Relaxed surfaces of Sr3Cu4Ge4 (Immm)

Miller indices refer to the conventional cell with roughly a = 4.3 Å, b = 7.0 Å, c = 14.7 Å. A slab's termination, or an adsorbate's site, needn't be the most stable one. Unless it was free, the lattice is the bulk crystal's, which may come from another functional.

A (001) slab (8 Cu, 8 Ge and 6 Sr atoms), relaxed in r2SCAN with the first 8 atoms held:
22
Lattice="4.4363 0 0 0 6.8476 0 0 0 28.0288" pbc="T T F"
Ge 2.218 3.424 11.853
Cu 0 2.19 12.639
Cu 0 4.657 12.639
Sr 2.218 0 13.019
Ge 0 1.221 15.01
Sr 2.218 3.424 15.01
Ge 0 5.627 15.01
Sr 2.218 0 17.001
Sr 0 0 7.489
Ge 2.218 2.259 7.767
Ge 2.218 4.588 7.767
Sr 0 3.424 9.703
Cu 2.218 1.221 10.087
Cu 2.218 5.627 10.087
Ge 0 0 10.745
Cu 0 2.2 17.446
Cu 0 4.647 17.446
Ge 2.218 3.424 18.309
Ge 0 0 19.406
Cu 2.218 1.257 19.579
Cu 2.218 5.59 19.579
Sr 0 3.424 20.464

A (001) slab (16 Cu, 16 Ge and 12 Sr atoms), relaxed in r2SCAN with the first 20 atoms held:
44
Lattice="4.4363 0 0 0 13.6952 0 0 0 30.0197" pbc="T T F"
Sr 0 0 13.019
Ge 2.218 2.203 13.019
Ge 2.218 4.644 13.019
Sr 0 6.848 13.019
Ge 2.218 9.051 13.019
Ge 2.218 11.492 13.019
Sr 0 3.424 15.01
Sr 0 10.271 15.01
Cu 2.218 1.234 15.39
Cu 2.218 5.614 15.39
Cu 2.218 8.081 15.39
Cu 2.218 12.462 15.39
Ge 0 0 16.176
Ge 0 6.848 16.176
Ge 2.218 3.424 17.172
Ge 2.218 10.271 17.172
Cu 0 2.19 17.958
Cu 0 4.657 17.958
Cu 0 9.038 17.958
Cu 0 11.505 17.958
Sr 2.218 0 7.528
Cu 0 4.499 8.227
Cu 0 9.196 8.227
Cu 0 2.037 8.507
Ge 2.218 3.17 8.523
Ge 2.218 10.525 8.523
Cu 0 11.659 8.507
Cu 2.218 5.606 8.932
Ge 0 6.848 8.912
Cu 2.218 8.09 8.932
Ge 0 0 9.828
Cu 2.218 1.264 10.565
Cu 2.218 12.431 10.565
Sr 0 3.617 11.026
Sr 0 10.078 11.026
Sr 2.218 6.848 18.291
Sr 2.218 0 18.381
Ge 0 5.701 20.24
Ge 0 7.994 20.24
Ge 0 1.261 20.386
Sr 2.218 3.498 20.389
Sr 2.218 10.197 20.389
Ge 0 12.434 20.386
Sr 2.218 0 22.241

A (114) slab (16 Cu, 16 Ge and 12 Sr atoms), relaxed in r2SCAN with the first 20 atoms held:
44
Lattice="8.159 0 0 0.7447 10.4347 0 0 0 24.9406" pbc="T T F"
Ge 7.135 5.594 10.701
Ge 6.492 9.989 10.811
Sr 6.953 2.398 11.05
Cu 4.25 8.589 11.084
Cu 3.909 1.653 11.248
Sr 4.08 5.121 11.166
Sr 1.206 7.844 11.283
Ge 1.667 0.252 11.522
Ge 1.024 4.647 11.631
Cu 6.321 7.632 12.024
Cu 8.33 10.388 12.916
Ge 4.722 2.938 13.309
Ge 4.08 7.332 13.419
Cu 1.838 5.932 13.693
Sr 5.286 10.175 13.658
Sr 1.667 2.464 13.774
Sr 6.953 5.187 13.891
Cu 2.241 9.43 13.856
Ge 8.159 8.03 14.13
Ge 6.771 1.99 14.239
Ge 7.641 1.907 8.025
Ge 1.05 8.05 8.038
Sr 1.065 4.768 8.232
Cu 4.119 5.205 8.294
Sr 2.326 0.157 8.444
Sr 6.226 7.673 8.527
Cu 6.081 3.723 8.587
Ge 3.215 7.386 8.834
Cu 5.463 1.161 8.94
Ge 3.813 2.853 8.919
Cu 8.201 10.093 8.961
Cu 1.859 2.659 10.511
Cu 3.888 4.926 14.429
Ge 1.934 4.732 16.021
Cu 8.443 6.424 16
Cu 6.45 7.926 15.979
Ge 2.532 0.199 16.107
Cu 7.825 3.862 16.354
Sr 8.425 10.346 16.414
Sr 3.421 7.427 16.497
Cu 1.627 2.38 16.647
Sr 4.682 2.816 16.709
Ge 6.264 5.678 16.916
Ge 5.442 9.969 16.903

A (013) slab (24 Cu, 24 Ge and 18 Sr atoms), relaxed in r2SCAN with the first 28 atoms held:
66
Lattice="8.8725 0 0 2.2181 12.6069 0 0 0 27.3113" pbc="T T F"
Sr 4.436 1.635 11.307
Sr 8.873 1.635 11.307
Sr 4.436 5.579 11.67
Sr 8.873 5.579 11.67
Sr 4.436 9.523 12.034
Sr 8.873 9.523 12.034
Cu 2.218 3.199 12.887
Cu 6.654 3.199 12.887
Ge 2.218 7.374 12.948
Ge 6.654 7.374 12.948
Cu 2.218 11.528 12.994
Cu 6.654 11.528 12.994
Ge 2.218 0.381 13.069
Ge 6.654 0.381 13.069
Ge 4.436 3.749 14.242
Ge 8.873 3.749 14.242
Cu 2.218 5.209 14.318
Cu 6.654 5.209 14.318
Cu 4.436 0.931 14.424
Cu 8.873 0.931 14.424
Ge 2.218 9.363 14.363
Ge 6.654 9.363 14.363
Sr 4.436 7.214 15.278
Sr 8.873 7.214 15.278
Sr 4.436 11.158 15.641
Sr 8.873 11.158 15.641
Sr 2.218 2.495 16.004
Sr 6.654 2.495 16.004
Sr 2.212 12.503 7.648
Sr 4.438 4.213 8.044
Sr 8.87 4.295 8.049
Ge 2.119 1.931 8.736
Ge 6.751 1.933 8.738
Ge 4.438 7.529 9.045
Ge 8.869 7.536 9.045
Cu 4.432 9.96 9.195
Cu 8.874 9.965 9.199
Cu 2.223 6.265 9.403
Cu 6.648 6.266 9.399
Cu 2.217 8.713 9.422
Cu 6.653 8.718 9.394
Cu 4.446 12.334 9.881
Cu 8.863 12.337 9.893
Ge 6.655 11.123 9.995
Ge 2.229 3.829 10.306
Ge 6.643 3.829 10.309
Ge 2.218 11.044 10.303
Ge 4.447 0.301 17.003
Ge 8.861 0.301 17.006
Ge 2.219 5.693 17.008
Ge 6.654 5.614 17.317
Cu 4.445 4.4 17.419
Cu 8.863 4.403 17.43
Cu 2.219 8.024 17.889
Cu 6.655 8.019 17.917
Cu 2.213 10.472 17.908
Cu 6.661 10.471 17.912
Cu 4.435 6.772 18.112
Cu 8.876 6.777 18.116
Ge 4.44 9.2 18.266
Ge 8.87 9.208 18.266
Ge 4.34 2.197 18.574
Ge 8.971 2.199 18.575
Sr 4.439 12.442 19.262
Sr 8.87 12.524 19.267
Sr 2.224 4.234 19.663

A (121) slab (16 Cu, 16 Ge and 12 Sr atoms), relaxed in r2SCAN with the first 22 atoms held:
44
Lattice="8.3712 0 0 -3.2196 9.9535 0 0 0 25.0042" pbc="T T F"
Cu 6.384 2.157 10.365
Ge 6.79 4.773 10.594
Ge 2.664 6.068 10.787
Sr 2.013 9.223 10.807
Cu 0.197 6.678 11.11
Cu 2.154 0.014 11.23
Sr 1.175 3.346 11.17
Sr 5.49 7.423 11.533
Ge 8.058 0.624 11.552
Ge 3.932 1.919 11.745
Cu 4.338 4.535 11.974
Cu -0.812 5.503 13.03
Ge -0.406 8.119 13.259
Sr 6.408 2.615 13.472
Ge 3.84 9.414 13.452
Cu 4.592 0.071 13.775
Sr 2.351 6.692 13.835
Cu 3.329 3.36 13.895
Sr 1.514 0.816 14.198
Ge 0.862 3.97 14.217
Ge 5.108 5.265 14.41
Cu 5.514 7.881 14.639
Ge 1.615 2.619 8.094
Sr 0.634 5.667 8.093
Cu 1.768 8.852 8.105
Sr -3.1 9.772 8.133
Ge 5.604 1.22 8.26
Cu -0.721 2.69 8.443
Ge 3.509 7.123 8.64
Sr 4.35 4.059 8.664
Cu 6.044 6.796 8.85
Cu 3.206 0.944 8.942
Ge -0.489 8.387 9.254
Ge 4.016 1.651 15.751
Cu 0.32 9.095 16.062
Cu 5.854 3.242 16.154
Sr -0.823 5.98 16.34
Ge 0.018 2.915 16.364
Cu 4.248 7.348 16.561
Ge -2.078 8.818 16.744
Sr 6.627 0.266 16.871
Cu 1.758 1.186 16.899
Sr 2.892 4.371 16.911
Ge 1.911 7.419 16.91
